Relaxed surfaces of Mn7C3 (Pnma)

Miller indices refer to the conventional cell with roughly a = 4.5 Å, b = 7.0 Å, c = 12.0 Å. A slab's termination, or an adsorbate's site, needn't be the most stable one. Unless it was free, the lattice is the bulk crystal's, which may come from another functional.

A (101) slab (36 C and 84 Mn atoms), relaxed in RPBE:
120
Lattice="6.8355 0 0 0 12.5915 0 0 0 27.0059" pbc="T T F"
Mn 1.709 7.275 7.379
Mn 5.127 6.085 7.921
C 0.212 6.167 7.924
C 3.206 6.167 7.924
C 3.518 0.113 8.055
C 6.735 0.113 8.055
Mn 1.709 9.444 8.096
Mn 1.709 12.208 8.069
Mn 3.676 4.113 8.293
Mn 6.577 4.113 8.293
Mn 3.844 8.07 8.398
Mn 6.41 8.07 8.398
Mn 3.82 10.794 8.42
Mn 6.434 10.794 8.42
C 1.709 3.368 8.634
Mn 0.505 1.782 8.793
Mn 2.913 1.782 8.793
Mn 1.709 5.297 8.859
C 5.127 9.428 8.921
Mn 5.127 0.321 8.995
C 1.709 10.923 9.422
C 5.127 4.578 9.531
Mn 1.709 7.61 9.728
Mn 5.127 2.671 9.934
Mn 3.811 6.12 9.954
Mn 6.442 6.12 9.954
Mn 0.452 9.633 10.278
Mn 2.965 9.633 10.278
Mn 0.432 12.223 10.315
Mn 2.986 12.223 10.315
Mn 0.515 3.68 10.464
Mn 2.903 3.68 10.464
Mn 5.127 10.846 10.521
C 3.589 1.594 10.589
C 6.664 1.594 10.589
Mn 5.127 8.158 10.577
C 0.178 7.756 11.007
C 3.239 7.756 11.007
Mn 1.709 1.566 11.2
Mn 1.709 5.657 11.382
Mn 5.127 0.572 11.459
Mn 5.127 4.621 11.577
C 3.609 11.094 11.831
C 6.645 11.094 11.831
C 0.179 4.661 12.192
C 3.239 4.661 12.192
Mn 1.709 10.695 12.228
Mn 1.709 7.971 12.25
Mn 3.891 2.53 12.382
Mn 6.362 2.53 12.382
Mn 3.866 6.575 12.467
Mn 6.387 6.575 12.467
Mn 3.872 9.192 12.537
Mn 6.381 9.192 12.537
Mn 0.436 0.103 12.92
Mn 2.981 0.103 12.92
Mn 1.709 3.654 12.956
C 1.709 1.678 13.118
Mn 5.127 11.248 13.121
C 5.127 7.864 13.377
C 1.709 9.359 13.629
C 5.127 2.954 13.888
Mn 1.709 5.975 13.885
Mn 5.127 0.978 14.05
Mn 3.854 4.529 14.086
Mn 6.399 4.529 14.086
Mn 0.455 8.031 14.469
Mn 2.963 8.031 14.469
Mn 0.448 10.648 14.539
Mn 2.969 10.648 14.539
Mn 0.474 2.102 14.624
Mn 2.944 2.102 14.624
Mn 5.127 6.528 14.778
Mn 5.127 9.252 14.756
C 3.597 12.563 14.814
C 6.656 12.563 14.814
C 0.191 6.129 15.175
C 3.227 6.129 15.175
Mn 1.709 0.011 15.428
Mn 1.709 4.06 15.547
Mn 5.127 11.566 15.623
Mn 5.127 3.066 15.806
C 3.596 9.467 15.999
C 6.657 9.467 15.999
C 0.172 3.037 16.417
C 3.246 3.037 16.417
Mn 1.709 9.065 16.429
Mn 3.933 0.952 16.542
Mn 6.32 0.952 16.542
Mn 1.709 6.377 16.485
Mn 3.85 5 16.691
Mn 6.403 5 16.691
Mn 3.87 7.59 16.728
Mn 6.383 7.59 16.728
Mn 1.709 1.961 17.072
Mn 0.393 11.104 17.052
Mn 3.025 11.104 17.052
Mn 5.127 9.613 17.278
C 1.709 0.054 17.475
C 5.127 6.3 17.584
Mn 1.709 4.311 18.01
C 1.709 7.795 18.085
Mn 5.127 11.926 18.147
Mn 3.922 2.849 18.213
Mn 6.331 2.849 18.213
C 5.127 1.264 18.371
Mn 0.402 6.429 18.586
Mn 3.016 6.429 18.586
Mn 0.426 9.153 18.608
Mn 2.992 9.153 18.608
Mn 0.258 0.519 18.713
Mn 3.159 0.519 18.713
Mn 5.127 5.015 18.936
Mn 5.127 7.779 18.909
C 0.1 4.519 18.951
C 3.317 4.519 18.951
Mn 1.709 11.138 19.085
C 3.63 11.056 19.082
C 6.624 11.056 19.082
Mn 5.127 9.949 19.627

A (101) slab with C added as an adsorbate (37 C and 84 Mn atoms), relaxed in RPBE with the first 60 atoms held:
121
Lattice="6.8355 0 0 0 12.5915 0 0 0 27.0059" pbc="T T F"
Mn 1.709 7.275 6.129
Mn 5.127 6.085 6.671
C 0.212 6.167 6.674
C 3.206 6.167 6.674
C 3.518 0.113 6.805
C 6.735 0.113 6.805
Mn 1.709 9.444 6.846
Mn 1.709 12.208 6.819
Mn 3.676 4.113 7.043
Mn 6.577 4.113 7.043
Mn 3.844 8.07 7.148
Mn 6.41 8.07 7.148
Mn 3.82 10.794 7.17
Mn 6.434 10.794 7.17
C 1.709 3.368 7.384
Mn 0.505 1.782 7.543
Mn 2.913 1.782 7.543
Mn 1.709 5.297 7.609
Mn 5.127 0.321 7.745
C 5.127 9.428 7.671
C 1.709 10.923 8.172
C 5.127 4.578 8.281
Mn 1.709 7.61 8.478
Mn 5.127 2.671 8.684
Mn 3.811 6.12 8.704
Mn 6.442 6.12 8.704
Mn 0.452 9.633 9.028
Mn 2.965 9.633 9.028
Mn 0.432 12.223 9.065
Mn 2.986 12.223 9.065
Mn 0.515 3.68 9.214
Mn 2.903 3.68 9.214
C 3.589 1.594 9.339
C 6.664 1.594 9.339
Mn 5.127 8.158 9.327
Mn 5.127 10.846 9.271
C 0.178 7.756 9.757
C 3.239 7.756 9.757
Mn 1.709 1.566 9.95
Mn 1.709 5.657 10.132
Mn 5.127 0.572 10.209
Mn 5.127 4.621 10.327
C 3.609 11.094 10.581
C 6.645 11.094 10.581
C 0.179 4.661 10.942
C 3.239 4.661 10.942
Mn 1.709 7.971 11
Mn 1.709 10.695 10.978
Mn 3.891 2.53 11.132
Mn 6.362 2.53 11.132
Mn 3.866 6.575 11.217
Mn 6.387 6.575 11.217
Mn 3.872 9.192 11.287
Mn 6.381 9.192 11.287
Mn 0.436 0.103 11.67
Mn 2.981 0.103 11.67
Mn 1.709 3.654 11.706
C 1.709 1.678 11.868
Mn 5.127 11.248 11.871
C 5.127 7.864 12.127
C 1.709 9.354 12.375
C 5.127 2.954 12.65
Mn 1.709 5.976 12.62
Mn 5.127 0.975 12.798
Mn 3.851 4.53 12.842
Mn 6.402 4.53 12.842
Mn 0.462 8.028 13.228
Mn 2.956 8.028 13.228
Mn 0.445 10.635 13.281
Mn 2.972 10.635 13.281
Mn 0.468 2.119 13.36
Mn 2.95 2.119 13.36
Mn 5.127 6.526 13.532
Mn 5.127 9.247 13.504
C 3.609 12.551 13.554
C 6.645 12.551 13.554
C 0.195 6.111 13.94
C 3.223 6.111 13.94
Mn 1.709 12.576 14.107
Mn 1.709 4.083 14.336
Mn 5.127 11.562 14.399
Mn 5.127 3.057 14.572
C 3.601 9.474 14.745
C 6.652 9.474 14.745
C 0.151 3.049 15.155
C 3.267 3.049 15.155
Mn 1.709 6.492 15.17
Mn 1.709 9.069 15.182
Mn 3.939 0.932 15.289
Mn 6.315 0.932 15.289
Mn 3.816 5.001 15.506
Mn 6.437 5.001 15.506
Mn 3.874 7.601 15.478
Mn 6.38 7.601 15.478
Mn 1.709 1.972 15.737
Mn 0.401 11.105 15.818
Mn 3.017 11.105 15.818
Mn 5.127 9.62 16.038
C 1.709 0.022 16.064
C 5.127 6.323 16.313
C 1.709 7.817 16.822
Mn 1.709 4.128 16.95
Mn 5.127 11.965 16.911
C 5.127 1.282 17.048
Mn 3.835 2.833 16.995
Mn 6.418 2.833 16.995
Mn 0.408 6.456 17.345
Mn 3.009 6.456 17.345
Mn 0.412 9.156 17.36
Mn 3.006 9.156 17.36
Mn 0.454 0.553 17.451
Mn 2.963 0.553 17.451
C 1.709 2.162 17.616
C 0.081 4.59 17.7
C 3.337 4.59 17.7
Mn 5.127 5.081 17.696
Mn 5.127 7.778 17.657
C 3.628 11.115 17.822
C 6.626 11.115 17.822
Mn 1.709 11.062 17.909
Mn 5.127 9.993 18.376

A (101) slab with C added as an adsorbate (37 C and 84 Mn atoms), relaxed in RPBE with the first 60 atoms held:
121
Lattice="6.8355 0 0 0 12.5915 0 0 0 27.0059" pbc="T T F"
Mn 1.709 7.275 6.129
Mn 5.127 6.085 6.671
C 0.212 6.167 6.674
C 3.206 6.167 6.674
C 3.518 0.113 6.805
C 6.735 0.113 6.805
Mn 1.709 9.444 6.846
Mn 1.709 12.208 6.819
Mn 3.676 4.113 7.043
Mn 6.577 4.113 7.043
Mn 3.844 8.07 7.148
Mn 6.41 8.07 7.148
Mn 3.82 10.794 7.17
Mn 6.434 10.794 7.17
C 1.709 3.368 7.384
Mn 0.505 1.782 7.543
Mn 2.913 1.782 7.543
Mn 1.709 5.297 7.609
Mn 5.127 0.321 7.745
C 5.127 9.428 7.671
C 1.709 10.923 8.172
C 5.127 4.578 8.281
Mn 1.709 7.61 8.478
Mn 5.127 2.671 8.684
Mn 3.811 6.12 8.704
Mn 6.442 6.12 8.704
Mn 0.452 9.633 9.028
Mn 2.965 9.633 9.028
Mn 0.432 12.223 9.065
Mn 2.986 12.223 9.065
Mn 0.515 3.68 9.214
Mn 2.903 3.68 9.214
C 3.589 1.594 9.339
C 6.664 1.594 9.339
Mn 5.127 8.158 9.327
Mn 5.127 10.846 9.271
C 0.178 7.756 9.757
C 3.239 7.756 9.757
Mn 1.709 1.566 9.95
Mn 1.709 5.657 10.132
Mn 5.127 0.572 10.209
Mn 5.127 4.621 10.327
C 3.609 11.094 10.581
C 6.645 11.094 10.581
C 0.179 4.661 10.942
C 3.239 4.661 10.942
Mn 1.709 7.971 11
Mn 1.709 10.695 10.978
Mn 3.891 2.53 11.132
Mn 6.362 2.53 11.132
Mn 3.866 6.575 11.217
Mn 6.387 6.575 11.217
Mn 3.872 9.192 11.287
Mn 6.381 9.192 11.287
Mn 0.436 0.103 11.67
Mn 2.981 0.103 11.67
Mn 1.709 3.654 11.706
C 1.709 1.678 11.868
Mn 5.127 11.248 11.871
C 5.127 7.864 12.127
C 1.711 9.36 12.382
C 5.122 2.956 12.639
Mn 1.706 5.976 12.639
Mn 5.132 0.979 12.803
Mn 3.848 4.531 12.842
Mn 6.393 4.526 12.836
Mn 0.449 8.03 13.217
Mn 2.971 8.029 13.184
Mn 2.977 10.65 13.295
Mn 0.454 10.658 13.278
Mn 0.47 2.098 13.375
Mn 2.95 2.098 13.374
Mn 5.123 6.529 13.534
Mn 5.133 9.249 13.505
C 3.607 12.558 13.563
C 6.667 12.568 13.57
C 0.181 6.122 13.916
C 3.2 6.137 13.936
Mn 1.721 0.01 14.195
Mn 1.7 4.052 14.31
Mn 5.14 11.561 14.376
Mn 5.123 3.071 14.559
C 6.662 9.483 14.739
C 3.615 9.466 14.755
Mn 1.711 9.074 15.149
C 0.168 3.029 15.166
C 3.24 3.021 15.166
Mn 1.67 6.354 15.24
Mn 3.939 0.949 15.287
Mn 6.316 0.959 15.291
Mn 6.375 7.596 15.447
Mn 3.823 4.983 15.452
Mn 6.394 5.006 15.462
Mn 3.802 7.578 15.454
Mn 1.698 1.957 15.832
Mn 0.42 11.101 15.807
Mn 3.063 11.102 15.812
Mn 5.15 9.63 16.01
C 1.763 0.056 16.239
C 5.101 6.289 16.238
C 1.777 7.804 16.681
Mn 1.678 4.318 16.773
Mn 3.924 2.845 16.968
Mn 6.321 2.875 16.956
Mn 5.147 11.901 16.951
C 5.171 1.27 17.152
Mn 2.959 6.401 17.367
Mn 0.621 9.185 17.43
Mn 3.077 9.16 17.352
Mn 0.281 0.521 17.457
Mn 3.235 0.554 17.47
Mn 0.399 6.569 17.461
Mn 4.929 7.663 17.608
C 3.302 4.495 17.703
C 0.07 4.593 17.657
Mn 5.09 5.069 17.673
C 6.677 11.054 17.782
Mn 1.778 11.225 17.835
C 3.688 11.009 17.895
Mn 5.251 9.855 18.385
C 6.402 8.156 18.545

A (101) slab with O added as an adsorbate (36 C, 84 Mn and 1 O atoms), relaxed in RPBE with the first 60 atoms held:
121
Lattice="6.8355 0 0 0 12.5915 0 0 0 27.0059" pbc="T T F"
Mn 1.709 7.275 6.129
Mn 5.127 6.085 6.671
C 0.212 6.167 6.674
C 3.206 6.167 6.674
C 3.518 0.113 6.805
C 6.735 0.113 6.805
Mn 1.709 9.444 6.846
Mn 1.709 12.208 6.819
Mn 3.676 4.113 7.043
Mn 6.577 4.113 7.043
Mn 3.844 8.07 7.148
Mn 6.41 8.07 7.148
Mn 3.82 10.794 7.17
Mn 6.434 10.794 7.17
C 1.709 3.368 7.384
Mn 0.505 1.782 7.543
Mn 2.913 1.782 7.543
Mn 1.709 5.297 7.609
Mn 5.127 0.321 7.745
C 5.127 9.428 7.671
C 1.709 10.923 8.172
C 5.127 4.578 8.281
Mn 1.709 7.61 8.478
Mn 5.127 2.671 8.684
Mn 3.811 6.12 8.704
Mn 6.442 6.12 8.704
Mn 0.452 9.633 9.028
Mn 2.965 9.633 9.028
Mn 0.432 12.223 9.065
Mn 2.986 12.223 9.065
Mn 0.515 3.68 9.214
Mn 2.903 3.68 9.214
C 3.589 1.594 9.339
C 6.664 1.594 9.339
Mn 5.127 8.158 9.327
Mn 5.127 10.846 9.271
C 0.178 7.756 9.757
C 3.239 7.756 9.757
Mn 1.709 1.566 9.95
Mn 1.709 5.657 10.132
Mn 5.127 0.572 10.209
Mn 5.127 4.621 10.327
C 3.609 11.094 10.581
C 6.645 11.094 10.581
C 0.179 4.661 10.942
C 3.239 4.661 10.942
Mn 1.709 7.971 11
Mn 1.709 10.695 10.978
Mn 3.891 2.53 11.132
Mn 6.362 2.53 11.132
Mn 3.866 6.575 11.217
Mn 6.387 6.575 11.217
Mn 3.872 9.192 11.287
Mn 6.381 9.192 11.287
Mn 0.436 0.103 11.67
Mn 2.981 0.103 11.67
Mn 1.709 3.654 11.706
C 1.709 1.678 11.868
Mn 5.127 11.248 11.871
C 5.127 7.864 12.127
C 1.709 9.357 12.381
C 5.127 2.958 12.635
Mn 1.709 5.976 12.633
Mn 5.127 0.981 12.806
Mn 3.851 4.528 12.834
Mn 6.402 4.528 12.834
Mn 0.452 8.026 13.222
Mn 2.966 8.026 13.222
Mn 0.448 10.644 13.293
Mn 2.97 10.644 13.293
Mn 0.474 2.106 13.371
Mn 2.944 2.106 13.371
Mn 5.127 6.522 13.521
Mn 5.127 9.233 13.526
C 3.599 12.554 13.561
C 6.654 12.554 13.561
C 0.191 6.13 13.925
C 3.227 6.13 13.925
Mn 1.709 0.015 14.165
Mn 1.709 4.071 14.288
Mn 5.127 11.561 14.383
Mn 5.127 3.07 14.553
C 3.603 9.482 14.767
C 6.65 9.482 14.767
C 0.174 3.055 15.157
C 3.244 3.055 15.157
Mn 1.709 6.382 15.236
Mn 1.709 9.07 15.18
Mn 3.936 0.962 15.275
Mn 6.318 0.962 15.275
Mn 3.857 5.01 15.437
Mn 6.397 5.01 15.437
Mn 3.898 7.6 15.459
Mn 6.355 7.6 15.459
Mn 1.709 1.969 15.803
Mn 0.393 11.115 15.796
Mn 3.024 11.115 15.796
Mn 5.127 9.632 16.061
C 1.709 0.067 16.218
C 5.127 6.318 16.405
Mn 1.709 4.323 16.755
C 1.709 7.778 16.826
Mn 5.127 11.961 16.912
Mn 3.911 2.854 16.955
Mn 6.343 2.854 16.955
C 5.127 1.29 17.122
Mn 0.374 6.432 17.321
Mn 3.043 6.432 17.321
Mn 0.459 9.172 17.312
Mn 2.959 9.172 17.312
Mn 0.252 0.542 17.45
Mn 3.165 0.542 17.45
C 0.111 4.519 17.709
C 3.307 4.519 17.709
Mn 5.127 4.955 17.687
Mn 5.127 7.786 17.78
C 3.647 11.05 17.822
C 6.606 11.05 17.822
Mn 1.709 11.172 17.821
Mn 5.127 9.965 18.453
O 5.127 8.512 19.435

A (101) slab with O added as an adsorbate (36 C, 84 Mn and 1 O atoms), relaxed in RPBE with the first 60 atoms held:
121
Lattice="6.8355 0 0 0 12.5915 0 0 0 27.0059" pbc="T T F"
Mn 1.709 7.275 6.129
Mn 5.127 6.085 6.671
C 0.212 6.167 6.674
C 3.206 6.167 6.674
C 3.518 0.113 6.805
C 6.735 0.113 6.805
Mn 1.709 9.444 6.846
Mn 1.709 12.208 6.819
Mn 3.676 4.113 7.043
Mn 6.577 4.113 7.043
Mn 3.844 8.07 7.148
Mn 6.41 8.07 7.148
Mn 3.82 10.794 7.17
Mn 6.434 10.794 7.17
C 1.709 3.368 7.384
Mn 0.505 1.782 7.543
Mn 2.913 1.782 7.543
Mn 1.709 5.297 7.609
Mn 5.127 0.321 7.745
C 5.127 9.428 7.671
C 1.709 10.923 8.172
C 5.127 4.578 8.281
Mn 1.709 7.61 8.478
Mn 5.127 2.671 8.684
Mn 3.811 6.12 8.704
Mn 6.442 6.12 8.704
Mn 0.452 9.633 9.028
Mn 2.965 9.633 9.028
Mn 0.432 12.223 9.065
Mn 2.986 12.223 9.065
Mn 0.515 3.68 9.214
Mn 2.903 3.68 9.214
C 3.589 1.594 9.339
C 6.664 1.594 9.339
Mn 5.127 8.158 9.327
Mn 5.127 10.846 9.271
C 0.178 7.756 9.757
C 3.239 7.756 9.757
Mn 1.709 1.566 9.95
Mn 1.709 5.657 10.132
Mn 5.127 0.572 10.209
Mn 5.127 4.621 10.327
C 3.609 11.094 10.581
C 6.645 11.094 10.581
C 0.179 4.661 10.942
C 3.239 4.661 10.942
Mn 1.709 7.971 11
Mn 1.709 10.695 10.978
Mn 3.891 2.53 11.132
Mn 6.362 2.53 11.132
Mn 3.866 6.575 11.217
Mn 6.387 6.575 11.217
Mn 3.872 9.192 11.287
Mn 6.381 9.192 11.287
Mn 0.436 0.103 11.67
Mn 2.981 0.103 11.67
Mn 1.709 3.654 11.706
C 1.709 1.678 11.868
Mn 5.127 11.248 11.871
C 5.127 7.864 12.127
C 1.702 9.358 12.378
C 5.128 2.955 12.634
Mn 1.709 5.977 12.632
Mn 5.123 0.979 12.803
Mn 3.857 4.527 12.832
Mn 6.406 4.527 12.836
Mn 0.45 8.031 13.238
Mn 2.956 8.034 13.214
Mn 0.444 10.64 13.289
Mn 2.962 10.65 13.295
Mn 0.472 2.098 13.373
Mn 2.94 2.098 13.376
Mn 5.132 6.527 13.528
Mn 5.12 9.248 13.512
C 3.594 12.558 13.567
C 6.65 12.552 13.557
C 0.195 6.129 13.928
C 3.228 6.127 13.915
Mn 1.7 0.001 14.183
Mn 1.709 4.071 14.288
Mn 5.126 11.561 14.38
Mn 5.126 3.063 14.551
C 6.657 9.451 14.748
C 3.596 9.485 14.762
C 0.172 3.059 15.145
C 3.244 3.045 15.167
Mn 1.713 6.395 15.234
Mn 1.722 9.047 15.2
Mn 3.93 0.954 15.294
Mn 6.317 0.959 15.27
Mn 3.862 5.001 15.423
Mn 6.401 5.013 15.443
Mn 3.882 7.599 15.416
Mn 6.39 7.588 15.531
Mn 1.698 1.971 15.796
Mn 0.402 11.075 15.822
Mn 3.03 11.105 15.815
Mn 5.14 9.615 16.032
C 1.72 0.06 16.211
C 5.103 6.304 16.361
Mn 1.736 4.308 16.755
C 1.745 7.803 16.835
Mn 6.345 2.851 16.946
Mn 5.107 11.934 16.926
Mn 3.925 2.851 16.961
C 5.13 1.268 17.098
Mn 0.481 6.386 17.34
Mn 3.067 6.43 17.311
Mn 0.277 0.545 17.435
Mn 3.007 9.211 17.373
Mn 3.14 0.551 17.467
Mn 0.382 9.077 17.476
C 0.12 4.496 17.706
C 3.328 4.517 17.714
Mn 5.147 4.98 17.679
Mn 5.123 7.747 17.718
Mn 1.716 11.137 17.827
C 6.624 11.106 17.759
C 3.621 11.136 17.928
Mn 5.116 9.973 18.385
O 6.165 8.564 19.029

A (101) slab with H added as an adsorbate (36 C, 1 H and 84 Mn atoms, net moment 0.1 μB), relaxed in RPBE with the first 60 atoms held:
121
Lattice="6.9464 0 0 0 12.6182 0 0 0 26.9903" pbc="T T F"
Mn 1.737 7.169 5.936
Mn 5.21 6.11 6.389
C 0.21 6.063 6.633
C 3.263 6.063 6.633
Mn 1.737 9.547 6.565
C 3.565 0.061 6.797
C 6.855 0.061 6.797
Mn 3.789 3.993 6.827
Mn 6.631 3.993 6.827
Mn 1.737 12.21 6.753
Mn 3.85 10.739 7.003
Mn 6.57 10.739 7.003
Mn 3.878 8.058 7.118
Mn 6.541 8.058 7.118
C 1.737 3.3 7.375
Mn 0.506 1.727 7.536
Mn 2.967 1.727 7.536
Mn 1.737 5.205 7.484
Mn 5.21 0.311 7.656
C 5.21 9.418 7.756
C 1.737 10.896 8.167
C 5.21 4.5 8.324
Mn 1.737 7.527 8.428
Mn 5.21 2.583 8.649
Mn 3.896 6.033 8.606
Mn 6.523 6.033 8.606
Mn 0.459 9.611 9.042
Mn 3.014 9.611 9.042
Mn 0.445 12.215 9.05
Mn 3.029 12.215 9.05
Mn 0.459 3.673 9.153
Mn 3.014 3.673 9.153
C 3.658 1.557 9.327
C 6.762 1.557 9.327
Mn 5.21 8.11 9.346
Mn 5.21 10.751 9.314
C 0.21 7.681 9.679
C 3.263 7.681 9.679
Mn 1.737 1.533 9.931
Mn 1.737 5.647 10.04
Mn 5.21 0.493 10.217
Mn 5.21 4.587 10.368
C 3.705 11.096 10.56
C 6.714 11.096 10.56
C 0.207 4.626 10.94
C 3.266 4.626 10.94
Mn 1.737 7.992 10.944
Mn 1.737 10.687 10.945
Mn 3.927 2.467 11.117
Mn 6.492 2.467 11.117
Mn 3.912 6.566 11.211
Mn 6.508 6.566 11.211
Mn 3.928 9.176 11.271
Mn 6.491 9.176 11.271
Mn 0.446 0.07 11.69
Mn 3.027 0.07 11.69
Mn 1.737 3.606 11.668
C 1.737 1.622 11.868
Mn 5.21 11.227 11.885
C 5.21 7.846 12.102
C 1.737 9.314 12.39
C 5.21 2.921 12.622
Mn 1.737 5.934 12.606
Mn 5.21 0.937 12.826
Mn 3.919 4.474 12.801
Mn 6.501 4.474 12.801
Mn 0.452 7.985 13.217
Mn 3.022 7.985 13.217
Mn 0.437 10.594 13.275
Mn 3.036 10.594 13.275
Mn 0.452 2.079 13.37
Mn 3.021 2.079 13.37
Mn 5.21 6.476 13.547
Mn 5.21 9.173 13.549
C 3.682 12.539 13.552
C 6.738 12.539 13.552
C 0.234 6.067 13.93
C 3.24 6.067 13.93
Mn 1.737 12.576 14.103
Mn 1.737 4.049 14.277
Mn 5.21 11.52 14.451
Mn 5.21 3.009 14.558
C 3.683 9.484 14.814
C 6.737 9.484 14.814
Mn 1.737 9.049 15.142
C 0.181 2.988 15.156
C 3.292 2.988 15.156
Mn 1.737 6.406 15.174
Mn 3.919 0.869 15.35
Mn 6.5 0.869 15.35
Mn 3.917 4.946 15.443
Mn 6.502 4.946 15.443
Mn 3.929 7.553 15.45
Mn 6.491 7.553 15.45
Mn 1.737 1.983 15.846
Mn 0.431 11.122 15.895
Mn 3.042 11.122 15.895
C 1.737 0.069 16.1
Mn 5.21 9.639 16.063
C 5.21 6.269 16.322
C 1.737 7.741 16.725
Mn 1.737 4.236 16.838
Mn 3.986 2.817 16.947
Mn 6.434 2.817 16.947
Mn 5.21 11.955 17.001
C 5.21 1.236 17.132
Mn 0.415 9.098 17.379
Mn 3.058 9.098 17.379
Mn 0.377 6.424 17.492
Mn 3.096 6.424 17.492
Mn 0.317 0.552 17.698
Mn 3.157 0.552 17.698
C 0.089 4.482 17.691
C 3.384 4.482 17.691
Mn 5.21 4.957 17.738
C 3.688 11.067 17.828
C 6.732 11.067 17.828
Mn 5.21 7.618 17.928
Mn 1.737 11.028 18.226
Mn 5.21 9.987 18.564
H 1.737 0.18 18.852

A (101) slab with H added as an adsorbate (36 C, 1 H and 84 Mn atoms, net moment 0.3 μB), relaxed in RPBE with the first 60 atoms held:
121
Lattice="6.9464 0 0 0 12.6182 0 0 0 26.9903" pbc="T T F"
Mn 1.737 7.169 5.936
Mn 5.21 6.11 6.389
C 0.21 6.063 6.633
C 3.263 6.063 6.633
Mn 1.737 9.547 6.565
C 3.565 0.061 6.797
C 6.855 0.061 6.797
Mn 3.789 3.993 6.827
Mn 6.631 3.993 6.827
Mn 1.737 12.21 6.753
Mn 3.85 10.739 7.003
Mn 6.57 10.739 7.003
Mn 3.878 8.058 7.118
Mn 6.541 8.058 7.118
C 1.737 3.3 7.375
Mn 0.506 1.727 7.536
Mn 2.967 1.727 7.536
Mn 1.737 5.205 7.484
Mn 5.21 0.311 7.656
C 5.21 9.418 7.756
C 1.737 10.896 8.167
C 5.21 4.5 8.324
Mn 1.737 7.527 8.428
Mn 5.21 2.583 8.649
Mn 3.896 6.033 8.606
Mn 6.523 6.033 8.606
Mn 0.459 9.611 9.042
Mn 3.014 9.611 9.042
Mn 0.445 12.215 9.05
Mn 3.029 12.215 9.05
Mn 0.459 3.673 9.153
Mn 3.014 3.673 9.153
C 3.658 1.557 9.327
C 6.762 1.557 9.327
Mn 5.21 8.11 9.346
Mn 5.21 10.751 9.314
C 0.21 7.681 9.679
C 3.263 7.681 9.679
Mn 1.737 1.533 9.931
Mn 1.737 5.647 10.04
Mn 5.21 0.493 10.217
Mn 5.21 4.587 10.368
C 3.705 11.096 10.56
C 6.714 11.096 10.56
C 0.207 4.626 10.94
C 3.266 4.626 10.94
Mn 1.737 7.992 10.944
Mn 1.737 10.687 10.945
Mn 3.927 2.467 11.117
Mn 6.492 2.467 11.117
Mn 3.912 6.566 11.211
Mn 6.508 6.566 11.211
Mn 3.928 9.176 11.271
Mn 6.491 9.176 11.271
Mn 0.446 0.07 11.69
Mn 3.027 0.07 11.69
Mn 1.737 3.606 11.668
C 1.737 1.622 11.868
Mn 5.21 11.227 11.885
C 5.21 7.846 12.102
C 1.737 9.315 12.387
C 5.21 2.922 12.623
Mn 1.737 5.933 12.611
Mn 5.21 0.938 12.821
Mn 3.918 4.474 12.801
Mn 6.502 4.474 12.801
Mn 0.452 7.988 13.221
Mn 3.021 7.988 13.221
Mn 0.439 10.598 13.278
Mn 3.034 10.598 13.278
Mn 0.453 2.076 13.375
Mn 3.02 2.076 13.375
Mn 5.21 6.474 13.542
Mn 5.21 9.171 13.542
C 3.68 12.537 13.552
C 6.74 12.537 13.552
C 0.231 6.068 13.933
C 3.243 6.068 13.933
Mn 1.737 12.574 14.127
Mn 1.737 4.05 14.277
Mn 5.21 11.516 14.443
Mn 5.21 3.012 14.56
C 3.685 9.479 14.806
C 6.735 9.479 14.806
Mn 1.737 9.055 15.138
C 0.185 2.989 15.167
C 3.288 2.989 15.167
Mn 1.737 6.408 15.175
Mn 3.935 0.867 15.34
Mn 6.485 0.867 15.34
Mn 3.923 4.953 15.444
Mn 6.496 4.953 15.444
Mn 3.938 7.55 15.445
Mn 6.481 7.55 15.445
Mn 1.737 1.955 15.843
Mn 0.419 11.128 15.884
Mn 3.054 11.128 15.884
Mn 5.21 9.642 16.055
C 1.737 0.037 16.179
C 5.21 6.285 16.371
C 1.737 7.736 16.726
Mn 1.737 4.228 16.829
Mn 3.981 2.816 16.954
Mn 6.439 2.816 16.954
Mn 5.21 11.943 17.005
C 5.21 1.238 17.106
Mn 0.41 9.101 17.357
Mn 3.064 9.101 17.357
Mn 0.37 6.416 17.481
Mn 3.103 6.416 17.481
Mn 0.31 0.551 17.668
Mn 3.163 0.551 17.668
C 0.095 4.478 17.697
C 3.378 4.478 17.697
Mn 5.21 4.939 17.764
Mn 5.21 7.632 17.94
C 3.687 11.082 17.856
C 6.732 11.082 17.856
Mn 1.737 11.059 18.075
Mn 5.21 10.006 18.55
H 5.21 8.506 19.427
